Relaxed point defects in Hf2AlN (P63/mmc)

Each is one defect in a periodic cell, named by the atoms that it adds and removes. Nearby atoms may have rearranged, and its site needn't be the most stable one. Unless it was free, the lattice is the bulk crystal's, which may come from another functional.

One interstitial H atom (Al14HHf28N14), relaxed in r2SCAN with the lattice free:
57
Lattice="6.3603 5.5082 0 1.5901 -8.2623 0 0 0 -14.2723" pbc="T T T"
N 1.592 -2.771 -14.257
N 4.772 -2.765 -14.257
N 3.177 -0.014 -14.257
N 4.771 2.74 -14.253
Hf 1.592 -4.611 -12.999
Hf 4.769 -4.604 -12.982
Hf 3.181 -1.85 -12.975
Hf 6.367 -1.845 -12.999
Hf 1.583 0.907 -12.999
Hf 4.771 0.903 -12.982
Hf 6.362 3.66 -12.982
Al 1.59 -6.44 -10.697
Al 3.169 -3.698 -10.697
Al 6.363 -3.676 -10.697
Al 1.585 -0.916 -10.697
Al 4.787 -0.936 -10.697
Al 3.171 1.82 -10.697
Al 6.368 1.815 -10.697
Hf 1.592 -4.611 -8.395
Hf 4.769 -4.604 -8.412
Hf 3.181 -1.85 -8.419
Hf 6.367 -1.845 -8.395
Hf 1.583 0.907 -8.395
Hf 4.771 0.903 -8.412
Hf 6.362 3.66 -8.412
N 3.168 -5.53 -7.116
N 1.592 -2.771 -7.137
N 4.772 -2.765 -7.137
N 0 0.001 -7.116
N 3.177 -0.014 -7.137
N 6.374 -0.021 -7.116
N 4.771 2.74 -7.141
Hf 3.188 -3.682 -5.854
Hf 6.358 -3.688 -5.858
Hf 1.59 -0.94 -5.854
Hf 4.764 -0.927 -5.854
Hf 3.184 1.821 -5.858
Hf 6.36 1.826 -5.858
Hf 1.59 -6.44 -5.76
H 1.59 -6.44 -3.561
Al 4.75 -4.649 -3.561
Al 1.593 -4.351 -3.561
Al 6.141 -1.974 -3.561
Al 3.181 -1.85 -3.561
Al 1.808 0.776 -3.561
Al 4.819 0.909 -3.561
Al 6.332 3.698 -3.561
Hf 1.59 -6.44 -1.362
Hf 3.188 -3.682 -1.267
Hf 6.358 -3.688 -1.264
Hf 1.59 -0.94 -1.267
Hf 4.764 -0.927 -1.267
Hf 3.184 1.821 -1.264
Hf 6.36 1.826 -1.264
N 3.168 -5.53 -0.005
N 0 0.001 -0.005
N 6.374 -0.021 -0.005

One interstitial Cu atom (Al18CuHf36N18), relaxed in r2SCAN with the lattice free:
73
Lattice="4.787 8.2913 0 4.787 -8.2913 0 0 0 -14.2426" pbc="T T T"
N 3.202 -5.53 -14.231
N 6.375 -5.53 -14.231
N 1.601 -2.757 -14.231
N 7.976 -2.757 -14.231
N 3.188 -0.008 -14.231
N 6.39 -0.008 -14.231
N 4.789 2.763 -14.166
Hf 4.789 -4.612 -12.967
Hf 3.189 -1.841 -12.967
Hf 6.389 -1.841 -12.967
Hf 1.589 0.915 -12.966
Hf 7.988 0.915 -12.966
Hf 4.789 6.458 -12.966
Hf 4.789 0.909 -12.923
Hf 3.183 3.689 -12.923
Hf 6.394 3.689 -12.923
Al 4.789 -6.456 -10.677
Al 3.21 -3.676 -10.677
Al 6.367 -3.676 -10.677
Al 1.592 -0.919 -10.677
Al 4.789 -0.942 -10.677
Al 7.985 -0.919 -10.677
Al 3.166 1.826 -10.677
Al 6.411 1.826 -10.677
Al 4.789 4.636 -10.677
Hf 4.789 -4.612 -8.387
Hf 3.189 -1.841 -8.387
Hf 6.389 -1.841 -8.387
Hf 1.589 0.915 -8.388
Hf 4.789 0.909 -8.431
Hf 7.988 0.915 -8.388
Hf 3.183 3.689 -8.431
Hf 6.394 3.689 -8.431
Hf 4.789 6.458 -8.388
N 4.789 2.763 -7.188
N 3.202 -5.53 -7.123
N 6.375 -5.53 -7.123
N 1.601 -2.757 -7.123
N 4.789 -2.765 -7.111
N 7.976 -2.757 -7.123
N 0.002 -0.001 -7.094
N 3.188 -0.008 -7.123
N 6.39 -0.008 -7.123
Hf 3.22 1.857 -5.906
Hf 6.357 1.857 -5.906
Hf 4.789 4.573 -5.906
Hf 4.789 -6.46 -5.785
Hf 3.182 -3.693 -5.835
Hf 6.395 -3.693 -5.835
Hf 1.589 -0.918 -5.785
Hf 4.789 -0.91 -5.835
Hf 7.988 -0.918 -5.785
Al 4.789 -4.529 -3.556
Al 3.261 -1.883 -3.556
Al 6.316 -1.883 -3.556
Cu 0.002 -0.001 -3.556
Al 4.789 0.952 -3.556
Al 1.961 1.13 -3.556
Al 7.616 1.13 -3.556
Al 3.22 3.668 -3.556
Al 6.357 3.668 -3.556
Al 4.789 6.027 -3.556
Hf 4.789 -6.46 -1.327
Hf 3.182 -3.693 -1.277
Hf 6.395 -3.693 -1.277
Hf 1.589 -0.918 -1.327
Hf 4.789 -0.91 -1.277
Hf 7.988 -0.918 -1.327
Hf 3.22 1.857 -1.206
Hf 6.357 1.857 -1.206
Hf 4.789 4.573 -1.206
N 4.789 -2.765 0
N 0.002 -0.001 -0.017

One interstitial Co atom (Al18CoHf36N18, net moment 1.6 μB), relaxed in r2SCAN with the lattice free:
73
Lattice="4.7878 8.2926 0 4.7878 -8.2926 0 0 0 -14.2284" pbc="T T T"
N 4.789 2.763 -14.158
Hf 4.789 -4.615 -12.97
Hf 3.188 -1.841 -12.97
Hf 6.391 -1.841 -12.97
Hf 1.591 0.917 -12.971
Hf 7.988 0.917 -12.971
Hf 4.789 6.456 -12.971
Hf 4.789 0.907 -12.916
Hf 3.182 3.691 -12.916
Hf 6.397 3.691 -12.916
Al 4.789 -6.461 -10.679
Al 3.217 -3.673 -10.679
Al 6.361 -3.673 -10.679
Al 1.589 -0.918 -10.679
Al 4.789 -0.95 -10.679
Al 7.99 -0.918 -10.679
Al 3.164 1.824 -10.679
Al 6.415 1.824 -10.679
Al 4.789 4.64 -10.679
Hf 4.789 -4.615 -8.387
Hf 3.188 -1.841 -8.387
Hf 6.391 -1.841 -8.387
Hf 1.591 0.917 -8.386
Hf 4.789 0.907 -8.441
Hf 7.988 0.917 -8.386
Hf 3.182 3.691 -8.441
Hf 6.397 3.691 -8.441
Hf 4.789 6.456 -8.386
N 4.789 2.763 -7.2
N 3.201 -5.53 -7.125
N 6.378 -5.53 -7.125
N 1.601 -2.759 -7.125
N 4.789 -2.765 -7.115
N 7.978 -2.759 -7.125
N 0.002 -0.001 -7.111
N 3.189 -0.007 -7.125
N 6.389 -0.007 -7.125
Hf 3.223 1.859 -5.921
Hf 6.356 1.859 -5.921
Hf 4.789 4.572 -5.921
Hf 4.789 -6.479 -5.774
Hf 3.18 -3.695 -5.843
Hf 6.399 -3.695 -5.843
Hf 1.573 -0.908 -5.774
Hf 4.789 -0.907 -5.843
Hf 8.006 -0.908 -5.774
Al 4.789 -4.514 -3.564
Al 3.275 -1.891 -3.564
Al 6.303 -1.891 -3.564
Co 0.002 -0.001 -3.564
Al 4.789 0.958 -3.564
Al 1.959 1.129 -3.564
Al 7.62 1.129 -3.564
Al 3.226 3.666 -3.564
Al 6.353 3.666 -3.564
Al 4.789 6.031 -3.564
Hf 4.789 -6.479 -1.354
Hf 1.573 -0.908 -1.354
Hf 8.006 -0.908 -1.354
Hf 3.18 -3.695 -1.286
Hf 6.399 -3.695 -1.286
Hf 4.789 -0.907 -1.286
Hf 3.223 1.859 -1.208
Hf 6.356 1.859 -1.208
Hf 4.789 4.572 -1.208
N 3.201 -5.53 -0.003
N 6.378 -5.53 -0.003
N 1.601 -2.759 -0.003
N 4.789 -2.765 -0.014
N 7.978 -2.759 -0.003
N 0.002 -0.001 -0.018
N 3.189 -0.007 -0.003
N 6.389 -0.007 -0.003
